Relaxed structures from a DFT study of self-trapped holes (a peroxide at charge +2) in amorphous InGaZnO4 (cooled at 270 K/ps)

They can include metastable forms and reference structures, such as a clean host or a free molecule. Learned potentials proposed many of the starting structures, and made any amorphous part.

A periodic cell (24 Ga, 24 In, 96 O and 24 Zn atoms, charge +2), relaxed in r2SCAN:
168
Lattice="12.8965 0 0 0 12.8965 0 0 0 12.8965" pbc="T T T"
O 0.59 0.555 0.045
O 12.244 7.081 0.044
In 8.768 0.365 0.097
O 0.61 4.657 0.128
In 0.008 2.557 0.193
In 6.282 8.102 0.155
In 0.381 8.878 0.187
O 6.232 2.395 0.344
Zn 5.487 4.34 0.423
Ga 3.104 7.398 0.598
In 3.459 11.027 0.554
O 6.857 5.824 0.691
O 10.512 9.506 0.689
Zn 8.63 9.979 0.701
Ga 0.183 11.89 0.788
O 5.263 10.078 0.866
O 9.857 6.003 1.131
In 11.888 5.373 1.249
Zn 3.39 1.907 1.444
O 8.97 1.977 1.376
O 4.712 7.488 1.409
O 4.407 12.867 1.491
O 11.583 3.349 1.632
In 2.171 4.692 1.646
O 7.556 8.694 1.631
O 1.727 11.252 1.555
In 6.336 11.719 1.642
O 8.54 11.718 1.637
O 1.518 2.616 1.747
O 4.14 3.962 1.697
O 1.786 6.773 1.773
O 11.885 11.68 2.124
In 7.089 2.283 2.19
O 12.805 9.055 2.343
Ga 10.3 2.505 2.529
Ga 11.091 9.942 2.514
Zn 6.636 5.836 2.588
Zn 4.868 9.065 2.634
O 6.836 0.416 3.034
Zn 9.997 6.79 2.994
Zn 1.336 10.266 3.132
O 11.879 6.089 3.246
Zn 0.529 7.37 3.178
O 3.051 9.305 3.272
O 10.559 0.89 3.42
O 6.787 3.864 3.41
O 9.985 8.671 3.447
O 3.512 1.933 3.493
Zn 7.93 8.502 3.47
O 5.365 11.09 3.549
O 8.193 6.441 3.694
In 8.772 12.415 3.708
In 4.694 0.203 3.803
In 1.357 2.288 3.841
O 2.219 4.445 3.783
O 5.186 5.854 3.838
In 4.568 3.836 3.887
Ga 11.897 12.516 3.923
O 0.794 0.167 3.984
O 9.789 3.506 4.016
O 10.601 11.133 4.083
O 6.005 8.565 4.367
O 8.007 10.474 4.384
O 12.399 2.921 4.684
Zn 11.662 4.732 4.654
In 8.292 4.733 4.88
Ga 3.001 8.709 4.943
O 1.32 7.692 4.965
Ga 6.274 10.345 4.971
O 0.773 10.543 5.031
O 5.488 1.774 5.147
Ga 5.545 6.951 5.226
O 8.553 0.912 5.346
In 10.445 1.886 5.429
O 3.41 12.568 5.435
In 2.335 5.561 5.505
In 9.736 9.802 5.468
Ga 1.569 12.231 5.461
O 3.792 7.217 5.74
O 11.64 0.159 5.838
O 10.242 5.508 5.903
O 11.555 8.678 5.946
Zn 3.717 1.998 5.99
O 1.7 2.129 6.022
O 3.928 4.103 6.003
Ga 7.074 1.757 6.077
Ga 0.455 9.007 6.066
O 0.3 5.001 6.255
Ga 0.135 3.108 6.54
O 7.695 3.501 6.462
O 6.759 6.401 6.462
Ga 10.665 7.185 6.543
O 3.025 9.683 6.499
O 9.072 8.108 6.601
O 6.016 10.9 6.655
Zn 4.096 11.321 6.852
O 11.172 2.983 7.04
O 9.299 11.146 7.008
O 1.379 12.41 7.273
In 11.072 12.008 7.498
O 6.723 0.845 7.636
O 2.549 5.769 7.646
Zn 2.953 7.943 7.55
Zn 7.505 11.791 7.604
Zn 6.824 4.692 7.723
Ga 7.909 7.222 7.675
O 0.872 8.214 7.745
Zn 1.957 1.265 7.948
Ga 3.794 4.257 7.913
O 3.824 2.181 8.007
In 10.214 4.566 8.036
In 0.512 6.109 8.05
O 11.352 6.759 8.235
O 0.648 2.771 8.427
O 8.479 5.612 8.393
O 12.352 10.607 8.464
O 4.199 12.394 8.566
Ga 5.236 1.054 8.676
O 5.269 5.019 8.675
O 4.508 8.139 8.734
Ga 1.05 11.467 8.82
O 10.699 0.403 9.084
O 7.567 8.353 9.137
In 12.108 8.646 9.287
O 2.368 10.409 9.548
O 7.875 11.882 9.503
O 0.933 0.202 9.726
O 10.7 3.468 9.71
O 3.463 7.597 9.676
O 3.102 4.107 9.785
In 12.109 1.761 9.858
Ga 1.316 3.805 9.885
Ga 5.881 8.645 9.882
O 0.407 5.354 9.96
Ga 3.933 11.292 9.986
Ga 9.21 0.033 10.102
O 5.542 1.594 10.408
O 10.44 9.179 10.437
O 5.404 10.313 10.39
In 4.416 5.838 10.557
Ga 8.739 8.508 10.619
Zn 2.298 8.842 10.701
O 0.524 8.152 10.83
Zn 4.157 2.919 10.899
O 8.573 1.55 11.055
O 0.905 2.52 11.093
Zn 6.998 11.244 11.089
Ga 9.827 2.986 11.246
O 5.734 7.404 11.2
Zn 6.946 2.822 11.373
O 5.465 4.275 11.428
In 1.996 0.66 11.463
O 3.515 12.076 11.61
Zn 0.823 6.208 11.669
O 9.014 7.048 11.699
O 9.752 12.045 11.669
O 7.736 9.532 11.821
Zn 10.915 10.57 11.792
O 11.22 1.991 11.879
O 8.521 4.062 11.873
O 2.867 6.226 12.069
O 12.764 10.712 12.276
Zn 5.185 0.787 12.425
O 3.467 1.848 12.355
O 6.768 12.507 12.56
O 2.515 9.042 12.72
Ga 8.492 5.626 12.77
Zn 10.408 7.682 12.885

A periodic cell (24 Ga, 24 In, 96 O and 24 Zn atoms, charge +2), relaxed in HSE06:
168
Lattice="12.8965 0 0 0 12.8965 0 0 0 12.8965" pbc="T T T"
O 0.57 0.557 0.035
O 12.258 7.07 0.046
In 8.737 0.35 0.1
In 0.015 2.558 0.188
O 0.611 4.645 0.153
In 6.269 8.1 0.152
In 0.37 8.874 0.166
O 6.233 2.402 0.349
Zn 5.483 4.344 0.435
Ga 3.088 7.389 0.589
In 3.46 11.032 0.552
O 6.866 5.813 0.7
O 10.493 9.498 0.695
Zn 8.608 9.959 0.73
Ga 0.19 11.893 0.795
O 5.253 10.092 0.878
O 9.865 6.001 1.12
In 11.88 5.357 1.241
O 8.965 1.941 1.386
O 4.701 7.493 1.381
Zn 3.383 1.902 1.451
O 4.408 12.879 1.499
O 11.565 3.337 1.599
O 7.529 8.664 1.639
O 1.746 11.284 1.552
O 8.508 11.711 1.642
O 4.127 3.964 1.706
In 2.159 4.673 1.674
In 6.314 11.734 1.65
O 1.509 2.606 1.772
O 1.802 6.741 1.777
O 11.913 11.662 2.143
In 7.089 2.271 2.183
O 12.81 9.047 2.319
Ga 10.308 2.481 2.515
Ga 11.097 9.932 2.508
Zn 6.667 5.834 2.598
Zn 4.87 9.055 2.626
O 6.84 0.423 3.031
Zn 10.007 6.787 2.99
Zn 1.342 10.258 3.105
O 11.884 6.068 3.228
Zn 0.531 7.359 3.155
O 3.056 9.302 3.26
O 10.566 0.875 3.417
O 6.79 3.844 3.395
O 9.986 8.668 3.438
O 3.524 1.943 3.514
Zn 7.938 8.501 3.475
O 5.376 11.116 3.561
O 8.216 6.415 3.718
In 8.768 12.411 3.705
In 4.702 0.214 3.822
O 2.23 4.442 3.801
In 1.368 2.271 3.861
In 4.562 3.854 3.881
O 5.225 5.844 3.857
Ga 11.898 12.5 3.933
O 0.789 0.163 4.016
O 9.809 3.482 4.003
O 10.593 11.125 4.071
O 6.007 8.573 4.362
O 8.017 10.475 4.39
O 12.416 2.921 4.685
Zn 11.678 4.734 4.664
In 8.312 4.682 4.838
O 1.312 7.691 4.945
Ga 2.985 8.715 4.928
Ga 6.282 10.35 4.965
O 0.8 10.52 5.024
O 5.501 1.758 5.16
Ga 5.536 6.97 5.229
O 8.56 0.923 5.332
In 10.462 1.865 5.414
O 3.414 12.566 5.432
In 2.338 5.55 5.519
In 9.742 9.81 5.469
Ga 1.585 12.203 5.466
O 3.771 7.212 5.706
O 11.618 0.134 5.843
O 10.258 5.51 5.913
O 11.545 8.676 5.932
Zn 3.73 2.018 5.993
O 1.703 2.149 6.035
O 3.94 4.108 6.008
Ga 0.441 8.986 6.044
Ga 7.086 1.76 6.082
O 0.308 5.006 6.275
O 7.687 3.523 6.443
Ga 0.133 3.117 6.542
O 6.695 6.482 6.527
O 3.076 9.688 6.472
Ga 10.66 7.19 6.557
O 9.076 8.12 6.597
O 6.041 10.908 6.646
Zn 4.126 11.332 6.849
O 11.161 2.982 7.007
O 9.319 11.142 7.01
O 1.38 12.398 7.271
Zn 2.971 7.962 7.52
In 11.071 12.008 7.517
O 6.736 0.863 7.648
O 2.549 5.768 7.641
Zn 7.52 11.792 7.616
Zn 6.814 4.744 7.697
Ga 7.908 7.257 7.678
O 0.89 8.224 7.719
Zn 1.948 1.264 7.938
Ga 3.795 4.258 7.92
O 3.826 2.177 8.007
In 10.172 4.531 7.995
In 0.521 6.133 8.053
O 11.38 6.818 8.238
O 0.625 2.763 8.428
O 8.49 5.634 8.359
O 12.347 10.616 8.484
O 4.223 12.391 8.577
Ga 5.241 1.061 8.679
O 5.266 4.998 8.694
O 4.468 8.141 8.769
Ga 1.052 11.47 8.824
O 10.711 0.4 9.096
O 7.562 8.361 9.154
In 12.092 8.66 9.287
O 7.897 11.887 9.515
O 2.366 10.416 9.556
O 0.948 0.207 9.724
O 10.664 3.457 9.666
O 3.472 7.592 9.694
O 3.093 4.1 9.778
In 12.107 1.771 9.857
Ga 1.312 3.799 9.873
O 0.416 5.352 9.945
Ga 5.87 8.643 9.884
Ga 3.93 11.295 9.991
Ga 9.223 0.042 10.118
O 5.542 1.607 10.408
O 10.432 9.181 10.448
O 5.401 10.312 10.384
In 4.411 5.837 10.561
Ga 8.732 8.514 10.633
Zn 2.28 8.835 10.695
O 0.499 8.162 10.817
Zn 4.151 2.922 10.905
O 8.578 1.553 11.066
O 0.909 2.52 11.087
Zn 6.996 11.239 11.086
Ga 9.821 2.992 11.222
O 5.732 7.405 11.202
Zn 6.941 2.838 11.376
O 5.442 4.285 11.442
In 1.984 0.657 11.468
O 3.491 12.067 11.614
Zn 0.822 6.194 11.665
O 9.011 7.051 11.701
O 9.764 12.071 11.689
O 11.24 2.04 11.845
O 7.729 9.531 11.835
Zn 10.899 10.571 11.807
O 8.528 4.071 11.864
O 2.856 6.235 12.053
O 12.747 10.709 12.302
Zn 5.184 0.8 12.425
O 3.454 1.837 12.351
O 6.757 12.504 12.565
O 2.49 9.035 12.728
Ga 8.492 5.629 12.766
Zn 10.423 7.673 12.872

A periodic cell (24 Ga, 24 In, 96 O and 24 Zn atoms, charge +1, net moment 1 μB), relaxed in HSE06:
168
Lattice="12.8965 0 0 0 12.8965 0 0 0 12.8965" pbc="T T T"
Zn 10.452 7.706 0.007
In 8.692 0.365 0.099
O 0.625 0.569 0.063
O 12.28 7.093 0.097
In 6.251 8.227 0.081
In 0.391 8.908 0.147
In 0.017 2.559 0.198
O 0.59 4.651 0.163
O 6.212 2.453 0.3
Zn 5.472 4.387 0.358
In 3.421 11.043 0.52
Ga 3.068 7.451 0.641
O 6.847 5.802 0.661
O 10.515 9.528 0.751
Zn 8.627 9.961 0.821
O 5.216 10.135 0.844
Ga 0.224 11.925 0.874
O 9.875 5.995 1.123
In 11.866 5.352 1.266
O 4.717 7.555 1.336
O 8.923 1.978 1.372
O 4.379 0.017 1.512
Zn 3.371 1.893 1.458
O 11.553 3.325 1.613
O 4.091 3.954 1.616
O 1.776 11.302 1.64
In 6.297 11.744 1.63
O 8.495 11.747 1.649
In 2.142 4.694 1.658
O 7.428 8.739 1.678
O 1.505 2.612 1.795
O 1.815 6.759 1.831
In 7.043 2.316 2.166
O 11.905 11.704 2.181
O 12.84 9.067 2.36
Ga 10.259 2.507 2.525
Zn 6.628 5.867 2.544
Ga 11.127 9.951 2.56
Zn 4.876 9.057 2.654
O 6.814 0.452 2.994
Zn 10.02 6.799 2.994
O 11.896 6.083 3.24
Zn 0.542 7.37 3.201
Zn 1.409 10.198 3.157
O 10.522 0.903 3.428
O 6.687 3.858 3.407
O 9.983 8.682 3.437
O 3.09 9.241 3.415
Zn 7.928 8.464 3.481
O 5.387 11.082 3.533
O 3.529 1.968 3.568
O 8.205 6.424 3.588
O 5.089 5.929 3.682
In 8.749 12.415 3.702
In 4.694 0.184 3.819
In 4.498 3.929 3.802
O 2.227 4.462 3.797
In 1.344 2.287 3.883
O 9.716 3.489 4.003
Ga 11.852 12.556 3.967
O 0.76 0.16 4.062
O 10.61 11.129 4.123
O 6.027 8.543 4.416
O 8.01 10.484 4.373
O 12.388 2.957 4.689
Zn 11.643 4.78 4.705
In 8.24 4.77 4.878
O 1.305 7.659 5.048
Ga 6.283 10.332 4.968
Ga 2.979 8.688 5.105
O 0.882 10.425 5.121
O 5.501 1.571 5.245
Ga 5.559 6.874 5.158
O 8.567 0.824 5.37
In 10.377 1.94 5.447
O 3.382 12.488 5.404
In 2.324 5.555 5.535
In 9.68 9.807 5.494
Ga 1.564 12.165 5.48
O 3.823 7.129 5.76
O 11.579 0.22 5.865
Zn 3.736 2.025 5.927
O 10.174 5.535 5.854
O 1.697 2.212 6.047
O 3.991 4.096 5.969
O 11.432 8.641 5.967
Ga 7.095 1.654 6.114
O 6.875 6.052 6.117
Ga 0.335 8.921 6.106
O 0.28 5.049 6.261
O 7.792 3.363 6.421
Ga 0.094 3.164 6.546
O 8.876 8.102 6.55
Ga 10.47 7.191 6.605
O 6.069 11.022 6.6
O 3.302 9.584 6.658
Zn 4.16 11.358 6.862
O 11.133 3.071 7.021
O 9.32 11.125 7.054
O 1.351 12.415 7.275
In 11.041 12.064 7.52
Zn 6.924 4.637 7.552
O 6.764 0.862 7.739
O 2.518 5.613 7.651
Ga 7.627 7.33 7.694
Zn 3.81 7.921 7.653
Zn 7.531 11.764 7.665
O 0.643 8.267 7.823
Zn 1.91 1.283 7.913
Ga 3.692 4.148 7.872
O 5.793 7.751 7.913
O 3.808 2.184 7.994
In 0.511 6.189 8.039
In 10.174 4.659 8.057
O 11.264 6.674 8.223
O 8.387 5.686 8.316
O 0.625 2.813 8.43
O 12.289 10.702 8.543
O 5.315 4.939 8.562
O 4.198 12.412 8.6
Ga 5.235 1.059 8.697
Ga 1.018 11.505 8.843
O 10.684 0.469 9.095
O 7.738 8.482 9.248
In 12.069 8.717 9.333
O 3.69 7.758 9.575
Ga 5.829 8.483 9.635
O 2.306 10.46 9.604
O 7.905 11.893 9.559
O 0.931 0.263 9.714
O 10.657 3.511 9.69
In 12.099 1.831 9.848
O 3.135 4.154 9.779
Ga 1.333 3.847 9.869
O 0.45 5.405 9.944
Ga 3.925 11.243 9.977
Ga 9.223 0.064 10.141
O 5.391 10.199 10.205
O 5.533 1.685 10.4
Zn 2.312 8.706 10.516
In 4.28 6.025 10.639
O 10.503 9.189 10.59
Ga 8.761 8.568 10.707
O 0.507 8.194 10.855
Zn 4.138 2.981 10.952
Zn 6.937 11.151 11.045
O 8.572 1.582 11.078
O 0.932 2.564 11.088
Ga 9.819 3.016 11.236
O 5.808 7.419 11.156
Zn 6.948 2.876 11.349
O 5.407 4.404 11.327
In 1.99 0.668 11.444
O 3.537 12.088 11.592
Zn 0.767 6.23 11.686
O 9.814 12.146 11.716
O 11.256 2.075 11.842
O 8.516 4.106 11.842
O 9.038 7.092 11.76
O 7.776 9.598 11.937
Zn 10.915 10.634 11.892
O 2.795 6.27 12.122
O 3.45 1.846 12.34
Zn 5.179 0.809 12.387
O 12.772 10.766 12.365
O 6.726 12.494 12.527
O 2.491 9.066 12.739
Ga 8.488 5.659 12.768
